Relaxed surfaces of BaLaPt2Si6 (P4mm)

Miller indices refer to the conventional cell with roughly a = 4.4 Å, c = 9.9 Å. A slab's termination, or an adsorbate's site, needn't be the most stable one. Unless it was free, the lattice is the bulk crystal's, which may come from another functional.

A (100) slab with Ba2Si8 beyond the crystal's formula (Ba6La4Pt8Si32), relaxed in r2SCAN:
50
Lattice="8.7831 0 0 0 9.8672 0 0 0 24.5831" pbc="T T F"
Ba 0 0.04 7.685
Ba 4.392 0.064 7.691
Si 2.216 2.679 7.881
Si 6.567 2.679 7.881
Si 4.392 3.873 7.943
Si 0 3.845 8.017
Si 0 6.293 8.063
Si 2.277 7.307 8.083
Si 6.506 7.307 8.083
Pt 4.392 6.238 8.158
Si 4.392 2.511 10.017
Pt 2.187 1.479 10.064
Pt 6.596 1.479 10.064
Si 0 2.5 10.119
Si 4.392 7.524 10.126
Si 2.197 8.831 10.056
Si 6.586 8.831 10.056
La 2.197 4.848 10.202
La 6.586 4.848 10.202
Si 0 7.466 10.169
Ba 0 0.003 12.292
Ba 4.392 0.034 12.292
Si 2.221 2.526 12.292
Si 6.562 2.526 12.292
Si 0 3.859 12.292
Si 4.392 3.876 12.292
Pt 0 6.32 12.292
Pt 4.392 6.359 12.292
Si 2.204 7.451 12.292
Si 6.579 7.451 12.292
La 2.197 4.848 14.381
La 6.586 4.848 14.381
Si 0 7.466 14.414
Pt 2.187 1.479 14.519
Pt 6.596 1.479 14.519
Si 0 2.5 14.464
Si 4.392 7.524 14.457
Si 2.197 8.831 14.527
Si 6.586 8.831 14.527
Si 4.392 2.511 14.566
Pt 4.392 6.238 16.425
Si 0 6.293 16.52
Si 2.277 7.307 16.501
Si 6.506 7.307 16.501
Si 0 3.845 16.566
Si 4.392 3.873 16.64
Si 2.216 2.679 16.702
Si 6.567 2.679 16.702
Ba 0 0.04 16.898
Ba 4.392 0.064 16.892

A (100) slab with Ba2LaPtSi11 beyond the crystal's formula (Ba3La2Pt3Si17), relaxed in r2SCAN:
25
Lattice="4.3915 0 0 0 9.8672 0 0 0 24.5831" pbc="T T F"
Ba 0 0.092 7.709
Si 2.196 2.749 7.897
Si 0 3.865 8.045
Si 0 6.268 8.009
Si 2.196 7.278 8.195
Pt 2.196 1.472 10.068
Si 0 2.491 10.118
Si 0 7.457 10.12
Si 2.196 8.812 10.075
La 2.196 4.848 10.248
Ba 0 0.001 12.292
Si 2.196 2.512 12.292
Si 0 3.858 12.292
Pt 0 6.351 12.292
Si 2.196 7.462 12.292
La 2.196 4.848 14.335
Pt 2.196 1.472 14.515
Si 0 2.491 14.465
Si 0 7.457 14.463
Si 2.196 8.812 14.508
Si 2.196 7.278 16.388
Si 0 3.865 16.538
Si 0 6.268 16.575
Si 2.196 2.749 16.686
Ba 0 0.092 16.874

A (100) slab with BaPtSi3 beyond the crystal's formula (Ba3La2Pt5Si15), relaxed in r2SCAN:
25
Lattice="4.3915 0 0 0 9.8672 0 0 0 24.5831" pbc="T T F"
Ba 0 0.011 7.709
Si 2.196 2.65 7.894
Si 0 3.868 7.93
Si 2.196 7.284 8.146
Pt 0 6.235 8.194
Si 0 2.516 10.011
Pt 2.196 1.486 10.074
Si 0 7.523 10.14
Si 2.196 8.866 10.066
La 2.196 4.849 10.196
Ba 0 0.036 12.292
Si 2.196 2.53 12.292
Si 0 3.893 12.292
Pt 0 6.353 12.292
Si 2.196 7.457 12.292
La 2.196 4.849 14.387
Si 0 7.523 14.443
Pt 2.196 1.486 14.51
Si 2.196 8.866 14.517
Si 0 2.516 14.572
Pt 0 6.235 16.389
Si 2.196 7.284 16.438
Si 2.196 2.65 16.689
Si 0 3.868 16.653
Ba 0 0.011 16.874

A (100) slab with Ba2 beyond the crystal's formula (Ba8La6Pt12Si36), relaxed in r2SCAN:
62
Lattice="4.3915 0 0 0 19.7345 0 0 0 28.9746" pbc="T T F"
Ba 0 0.033 7.831
Si 2.196 2.606 7.881
Si 0 3.847 7.931
Ba 0 9.857 7.892
Si 2.196 7.292 8.11
Pt 0 6.234 8.18
Si 0 2.498 10.034
Si 0 17.253 10.014
Pt 2.196 1.423 10.064
Si 0 7.492 10.146
Si 2.196 8.881 10.068
Pt 2.196 11.36 10.146
Si 0 12.414 10.121
Si 2.196 18.628 10.119
La 2.196 4.815 10.164
La 2.196 14.77 10.264
Ba 0 0 12.314
Si 2.196 2.518 12.274
Si 0 3.867 12.262
Pt 0 6.318 12.271
Si 2.196 7.417 12.296
Si 2.196 12.461 12.276
Si 0 13.816 12.282
Pt 0 16.241 12.285
Si 2.196 17.313 12.261
Ba 0 9.868 12.355
Pt 2.196 1.521 14.487
Si 0 2.574 14.487
La 2.196 4.876 14.487
Si 0 7.391 14.487
Si 2.196 8.75 14.487
Pt 2.196 11.48 14.487
Si 0 12.503 14.487
La 2.196 14.832 14.487
Si 0 17.325 14.487
Si 2.196 18.648 14.487
Ba 0 9.868 16.62
Ba 0 0 16.661
Si 2.196 2.518 16.701
Si 0 3.867 16.712
Pt 0 6.318 16.704
Si 2.196 7.417 16.679
Si 2.196 12.461 16.698
Si 0 13.816 16.693
Pt 0 16.241 16.69
Si 2.196 17.313 16.714
La 2.196 14.77 18.711
La 2.196 4.815 18.811
Si 0 7.492 18.828
Pt 2.196 11.36 18.829
Pt 2.196 1.423 18.91
Si 0 2.498 18.941
Si 2.196 8.881 18.907
Si 0 12.414 18.853
Si 2.196 18.628 18.855
Si 0 17.253 18.96
Pt 0 6.234 20.795
Si 2.196 7.292 20.865
Si 0 3.847 21.044
Ba 0 0.033 21.143
Si 2.196 2.606 21.094
Ba 0 9.857 21.083

A (100) slab with Ba2Si2 beyond the crystal's formula (Ba8La6Pt12Si38), relaxed in r2SCAN:
64
Lattice="4.3915 0 0 0 19.7345 0 0 0 28.9746" pbc="T T F"
Ba 0 0.024 7.756
Si 2.196 2.635 7.865
Si 0 3.89 7.928
Ba 0 9.868 7.884
Si 2.196 7.303 8.091
Pt 0 6.264 8.164
Si 2.196 17.15 8.509
Si 0 2.54 10.03
Si 0 17.2 9.963
Pt 2.196 1.492 10.073
Si 0 7.496 10.146
Si 2.196 8.859 10.066
Si 0 12.363 10.15
La 2.196 4.84 10.165
Pt 2.196 11.313 10.168
Si 2.196 18.803 10.163
La 2.196 14.67 10.271
Pt 0 16.232 12.249
Ba 0 0.025 12.329
Si 2.196 2.562 12.285
Si 0 3.898 12.271
Pt 0 6.331 12.275
Si 2.196 7.42 12.292
Si 2.196 12.419 12.299
Si 0 13.786 12.295
Si 2.196 17.318 12.285
Ba 0 9.846 12.358
Pt 2.196 1.54 14.487
Si 0 2.584 14.487
La 2.196 4.892 14.487
Si 0 7.399 14.487
Si 2.196 8.759 14.487
Pt 2.196 11.435 14.487
Si 0 12.47 14.487
La 2.196 14.798 14.487
Si 0 17.297 14.487
Si 2.196 18.639 14.487
Ba 0 0.025 16.646
Ba 0 9.846 16.616
Si 2.196 2.562 16.689
Si 0 3.898 16.704
Pt 0 6.331 16.7
Si 2.196 7.42 16.683
Si 2.196 12.419 16.676
Si 0 13.786 16.679
Pt 0 16.232 16.726
Si 2.196 17.318 16.69
La 2.196 14.67 18.704
La 2.196 4.84 18.81
Si 0 7.496 18.828
Pt 2.196 11.313 18.806
Si 0 12.363 18.825
Si 2.196 18.803 18.812
Pt 2.196 1.492 18.901
Si 0 2.54 18.944
Si 2.196 8.859 18.909
Si 0 17.2 19.012
Si 2.196 17.15 20.465
Pt 0 6.264 20.811
Si 2.196 7.303 20.883
Si 0 3.89 21.047
Si 2.196 2.635 21.11
Ba 0 9.868 21.09
Ba 0 0.024 21.219

A (100) slab with Ba2Pt2Si4 beyond the crystal's formula (Ba6La4Pt10Si28), relaxed in r2SCAN:
48
Lattice="8.7831 0 0 0 9.8672 0 0 0 24.5831" pbc="T T F"
Ba 4.412 0.003 7.767
Ba 8.763 0.003 7.767
Si 6.587 2.635 7.994
Si 4.615 3.904 7.988
Si 8.559 3.904 7.988
Si 2.196 7.331 8.096
Si 6.587 7.256 8.115
Pt 0.02 6.239 8.189
Pt 4.372 6.239 8.189
Si 0.007 2.519 9.995
Si 4.385 2.519 9.995
Si 2.196 8.896 10.039
Pt 6.587 1.456 10.121
La 2.196 4.801 10.095
Si 0.048 7.515 10.135
Si 4.343 7.515 10.135
Si 6.587 8.821 10.077
Pt 2.196 1.469 10.158
La 6.587 4.858 10.272
Ba 0.009 0.042 12.292
Ba 4.383 0.042 12.292
Si 6.587 2.536 12.292
Si 2.196 2.603 12.292
Si 0.043 3.927 12.292
Si 4.348 3.927 12.292
Pt 0.03 6.381 12.292
Pt 4.362 6.381 12.292
Si 2.196 7.467 12.292
Si 6.587 7.466 12.292
La 6.587 4.858 14.311
Pt 2.196 1.469 14.425
Si 0.048 7.515 14.448
Si 4.343 7.515 14.448
Pt 6.587 1.456 14.462
La 2.196 4.801 14.488
Si 6.587 8.821 14.506
Si 2.196 8.896 14.544
Si 0.007 2.519 14.588
Si 4.385 2.519 14.588
Pt 0.02 6.239 16.394
Pt 4.372 6.239 16.394
Si 2.196 7.331 16.487
Si 6.587 7.256 16.468
Si 6.587 2.635 16.589
Si 4.615 3.904 16.595
Si 8.559 3.904 16.595
Ba 4.412 0.003 16.817
Ba 8.763 0.003 16.817
